Relaxed structures from a DFT study of HCHO adsorbed on Si-terminated NiSi2(111)

They can include metastable forms and reference structures, such as a clean host or a free molecule. Learned potentials proposed many of the starting structures, and made any amorphous part.

A slab (CH2Ni36OSi72), relaxed in rev-vdW-DF2 with the first 54 atoms held:
112
Lattice="11.5344 0 0 -5.7672 9.9891 0 0 0 27.5" pbc="T T F"
Si 0 2.22 6
Si 3.845 2.22 6
Si 7.69 2.22 6
Si -1.922 5.55 6
Si 1.922 5.55 6
Si 5.767 5.55 6
Si -3.845 8.879 6
Si 0 8.879 6
Si 3.845 8.879 6
Ni 1.922 1.11 6.785
Ni 5.767 1.11 6.785
Ni 9.612 1.11 6.785
Ni 0 4.44 6.785
Ni 3.845 4.44 6.785
Ni 7.69 4.44 6.785
Ni -1.922 7.769 6.785
Ni 1.922 7.769 6.785
Ni 5.767 7.769 6.785
Si 0 0 7.57
Si 3.845 0 7.57
Si 7.69 0 7.57
Si -1.922 3.33 7.57
Si 1.922 3.33 7.57
Si 5.767 3.33 7.57
Si -3.845 6.659 7.57
Si 0 6.659 7.57
Si 3.845 6.659 7.57
Si 1.922 1.11 9.139
Si 5.767 1.11 9.139
Si 9.612 1.11 9.139
Si 0 4.44 9.139
Si 3.845 4.44 9.139
Si 7.69 4.44 9.139
Si -1.922 7.769 9.139
Si 1.922 7.769 9.139
Si 5.767 7.769 9.139
Ni 0 0 9.924
Ni 3.845 0 9.924
Ni 7.69 0 9.924
Ni -1.922 3.33 9.924
Ni 1.922 3.33 9.924
Ni 5.767 3.33 9.924
Ni -3.845 6.659 9.924
Ni 0 6.659 9.924
Ni 3.845 6.659 9.924
Si 0 2.22 10.709
Si 3.845 2.22 10.709
Si 7.69 2.22 10.709
Si -1.922 5.55 10.709
Si 1.922 5.55 10.709
Si 5.767 5.55 10.709
Si -3.845 8.879 10.709
Si 0 8.879 10.709
Si 3.845 8.879 10.709
Si -1.882 3.323 12.274
Si 1.959 3.336 12.273
Si 5.798 3.313 12.268
Si -3.815 6.642 12.282
Si 0.026 6.643 12.278
Si 3.861 6.624 12.269
Si -5.728 9.968 12.276
Si -1.895 9.973 12.281
Si 1.949 9.959 12.274
Ni 0.059 2.223 13.039
Ni 7.719 2.206 13.046
Ni 3.874 8.823 13.03
Ni 3.882 2.215 13.055
Ni -1.89 5.529 13.07
Ni 1.934 5.549 13.117
Ni 5.791 5.522 13.056
Ni -3.812 8.858 13.068
Ni 0.032 8.86 13.059
Si 9.66 1.076 13.705
Si 5.8 1.088 13.842
Si 7.72 4.422 13.842
Si 1.969 1.097 13.851
Si 0.019 4.419 13.918
Si 3.865 4.429 13.869
Si -1.88 7.748 13.872
Si 5.8 7.736 13.852
Si 1.95 7.775 13.928
Si 0.096 2.206 15.439
Si 3.911 2.208 15.437
Si 7.785 2.17 15.417
Si 5.812 5.496 15.438
Si 3.911 8.803 15.427
Si -1.881 5.521 15.481
Si 1.92 5.559 15.514
Si -3.793 8.849 15.455
Si 0.042 8.857 15.466
Ni 9.769 1.015 15.907
Ni 5.838 1.09 16.131
Ni 7.738 4.385 16.134
Ni 2.017 1.088 16.16
Ni 3.857 4.434 16.177
Ni -1.877 7.744 16.173
Ni 5.834 7.696 16.159
Ni -0.006 4.393 16.256
Ni 1.962 7.819 16.271
Si 1.948 3.294 16.898
Si 5.808 3.306 16.874
Si -3.791 6.596 16.889
Si 3.888 6.661 16.903
Si -5.708 9.951 16.856
Si -1.839 9.974 16.891
Si 7.873 0.187 17.022
Si 9.573 3.11 16.98
Si 0.035 6.646 16.953
O 8.213 0.997 18.463
C 9.023 2.18 18.655
H 9.944 1.895 19.196
H 8.437 2.871 19.282

A slab (CH2Ni36OSi72), relaxed in rev-vdW-DF2 with the first 54 atoms held:
112
Lattice="11.5344 0 0 -5.7672 9.9891 0 0 0 27.5" pbc="T T F"
Si 0 2.22 6
Si 3.845 2.22 6
Si 7.69 2.22 6
Si -1.922 5.55 6
Si 1.922 5.55 6
Si 5.767 5.55 6
Si -3.845 8.879 6
Si 0 8.879 6
Si 3.845 8.879 6
Ni 1.922 1.11 6.785
Ni 5.767 1.11 6.785
Ni 9.612 1.11 6.785
Ni 0 4.44 6.785
Ni 3.845 4.44 6.785
Ni 7.69 4.44 6.785
Ni -1.922 7.769 6.785
Ni 1.922 7.769 6.785
Ni 5.767 7.769 6.785
Si 0 0 7.57
Si 3.845 0 7.57
Si 7.69 0 7.57
Si -1.922 3.33 7.57
Si 1.922 3.33 7.57
Si 5.767 3.33 7.57
Si -3.845 6.659 7.57
Si 0 6.659 7.57
Si 3.845 6.659 7.57
Si 1.922 1.11 9.139
Si 5.767 1.11 9.139
Si 9.612 1.11 9.139
Si 0 4.44 9.139
Si 3.845 4.44 9.139
Si 7.69 4.44 9.139
Si -1.922 7.769 9.139
Si 1.922 7.769 9.139
Si 5.767 7.769 9.139
Ni 0 0 9.924
Ni 3.845 0 9.924
Ni 7.69 0 9.924
Ni -1.922 3.33 9.924
Ni 1.922 3.33 9.924
Ni 5.767 3.33 9.924
Ni -3.845 6.659 9.924
Ni 0 6.659 9.924
Ni 3.845 6.659 9.924
Si 0 2.22 10.709
Si 3.845 2.22 10.709
Si 7.69 2.22 10.709
Si -1.922 5.55 10.709
Si 1.922 5.55 10.709
Si 5.767 5.55 10.709
Si -3.845 8.879 10.709
Si 0 8.879 10.709
Si 3.845 8.879 10.709
Si -1.889 3.304 12.275
Si 1.945 3.306 12.274
Si 5.81 3.308 12.279
Si -3.815 6.639 12.267
Si 0.034 6.639 12.265
Si 3.88 6.65 12.278
Si -5.74 9.974 12.274
Si -1.891 9.973 12.266
Si 1.96 9.974 12.279
Ni -1.886 5.53 13.048
Ni -3.808 8.859 13.049
Ni 0.026 8.855 13.044
Ni 0.023 2.192 13.091
Ni 3.878 2.203 13.053
Ni 7.741 2.195 13.089
Ni 1.959 5.527 13.052
Ni 5.802 5.53 13.063
Ni 3.884 8.875 13.086
Si 1.961 1.088 13.845
Si 5.805 1.085 13.829
Si 0.038 4.42 13.845
Si -1.889 7.745 13.836
Si 5.808 7.75 13.849
Si 1.958 7.752 13.827
Si 3.882 4.419 13.851
Si 7.73 4.421 13.853
Si 9.652 1.087 13.955
Si 3.905 2.2 15.43
Si -1.863 5.525 15.416
Si 1.988 5.521 15.43
Si 5.819 5.518 15.446
Si 0.014 8.827 15.418
Si -3.779 8.85 15.414
Si 0.034 2.179 15.478
Si 7.76 2.186 15.486
Si 3.903 8.861 15.481
Ni 1.991 1.085 16.143
Ni 5.818 1.067 16.111
Ni 0.067 4.418 16.144
Ni 1.964 7.744 16.109
Ni 3.909 4.416 16.16
Ni 7.745 4.411 16.156
Ni -1.886 7.727 16.15
Ni 5.827 7.741 16.151
Ni 9.656 1.068 16.357
Si 1.991 3.308 16.878
Si 5.818 3.282 16.91
Si -1.852 3.375 16.896
Si -3.796 6.626 16.864
Si 0.063 6.648 16.883
Si 3.884 6.637 16.908
Si -5.637 9.934 16.89
Si 1.91 9.92 16.904
Si -1.849 9.957 16.882
C 9.194 0.786 18.419
O 7.938 0.088 18.543
H 9.99 0.195 18.898
H 9.117 1.769 18.909

A slab (CH2Ni36OSi72), relaxed in rev-vdW-DF2 with the first 54 atoms held:
112
Lattice="11.5344 0 0 -5.7672 9.9891 0 0 0 27.5" pbc="T T F"
Si 0 2.22 6
Si 3.845 2.22 6
Si 7.69 2.22 6
Si -1.922 5.55 6
Si 1.922 5.55 6
Si 5.767 5.55 6
Si -3.845 8.879 6
Si 0 8.879 6
Si 3.845 8.879 6
Ni 1.922 1.11 6.785
Ni 5.767 1.11 6.785
Ni 9.612 1.11 6.785
Ni 0 4.44 6.785
Ni 3.845 4.44 6.785
Ni 7.69 4.44 6.785
Ni -1.922 7.769 6.785
Ni 1.922 7.769 6.785
Ni 5.767 7.769 6.785
Si 0 0 7.57
Si 3.845 0 7.57
Si 7.69 0 7.57
Si -1.922 3.33 7.57
Si 1.922 3.33 7.57
Si 5.767 3.33 7.57
Si -3.845 6.659 7.57
Si 0 6.659 7.57
Si 3.845 6.659 7.57
Si 1.922 1.11 9.139
Si 5.767 1.11 9.139
Si 9.612 1.11 9.139
Si 0 4.44 9.139
Si 3.845 4.44 9.139
Si 7.69 4.44 9.139
Si -1.922 7.769 9.139
Si 1.922 7.769 9.139
Si 5.767 7.769 9.139
Ni 0 0 9.924
Ni 3.845 0 9.924
Ni 7.69 0 9.924
Ni -1.922 3.33 9.924
Ni 1.922 3.33 9.924
Ni 5.767 3.33 9.924
Ni -3.845 6.659 9.924
Ni 0 6.659 9.924
Ni 3.845 6.659 9.924
Si 0 2.22 10.709
Si 3.845 2.22 10.709
Si 7.69 2.22 10.709
Si -1.922 5.55 10.709
Si 1.922 5.55 10.709
Si 5.767 5.55 10.709
Si -3.845 8.879 10.709
Si 0 8.879 10.709
Si 3.845 8.879 10.709
Si -1.89 3.314 12.267
Si 1.961 3.313 12.275
Si 5.794 3.313 12.273
Si -3.82 6.633 12.278
Si 0.039 6.633 12.278
Si 3.877 6.634 12.279
Si -5.733 9.969 12.266
Si -1.891 9.981 12.275
Si 1.952 9.97 12.266
Ni 0.034 2.198 13.048
Ni 7.724 2.198 13.049
Ni 3.879 8.869 13.044
Ni 3.88 2.214 13.091
Ni -1.888 5.529 13.063
Ni 1.969 5.518 13.088
Ni 5.79 5.518 13.086
Ni -3.807 8.859 13.052
Ni 0.031 8.859 13.053
Si 1.958 1.087 13.844
Si 5.805 1.088 13.845
Si 9.649 1.093 13.836
Si 7.727 4.414 13.849
Si 1.963 7.749 13.829
Si 5.8 7.747 13.826
Si 0.036 4.414 13.853
Si -1.886 7.748 13.851
Si 3.883 4.417 13.955
Si 0.05 2.18 15.416
Si 7.746 2.179 15.415
Si -1.869 5.521 15.446
Si -3.787 8.837 15.429
Si 0.047 8.837 15.43
Si 3.897 8.894 15.418
Si 3.897 2.211 15.478
Si 1.985 5.507 15.485
Si 5.811 5.508 15.482
Ni 1.975 1.063 16.143
Ni 5.822 1.063 16.144
Ni 1.986 7.747 16.111
Ni 5.811 7.747 16.108
Ni 9.666 1.1 16.151
Ni 0.052 4.406 16.156
Ni 7.743 4.403 16.151
Ni -1.869 7.726 16.16
Ni 3.9 4.423 16.357
Si 1.917 3.246 16.895
Si 5.878 3.246 16.892
Si -1.87 3.305 16.864
Si -3.806 6.637 16.908
Si 0.067 6.64 16.91
Si 3.9 6.705 16.903
Si -5.726 9.941 16.883
Si -1.87 9.941 16.878
Si 1.987 9.942 16.882
C 3.896 4.965 18.419
O 3.898 6.402 18.542
H 2.995 4.557 18.902
H 4.794 4.554 18.907
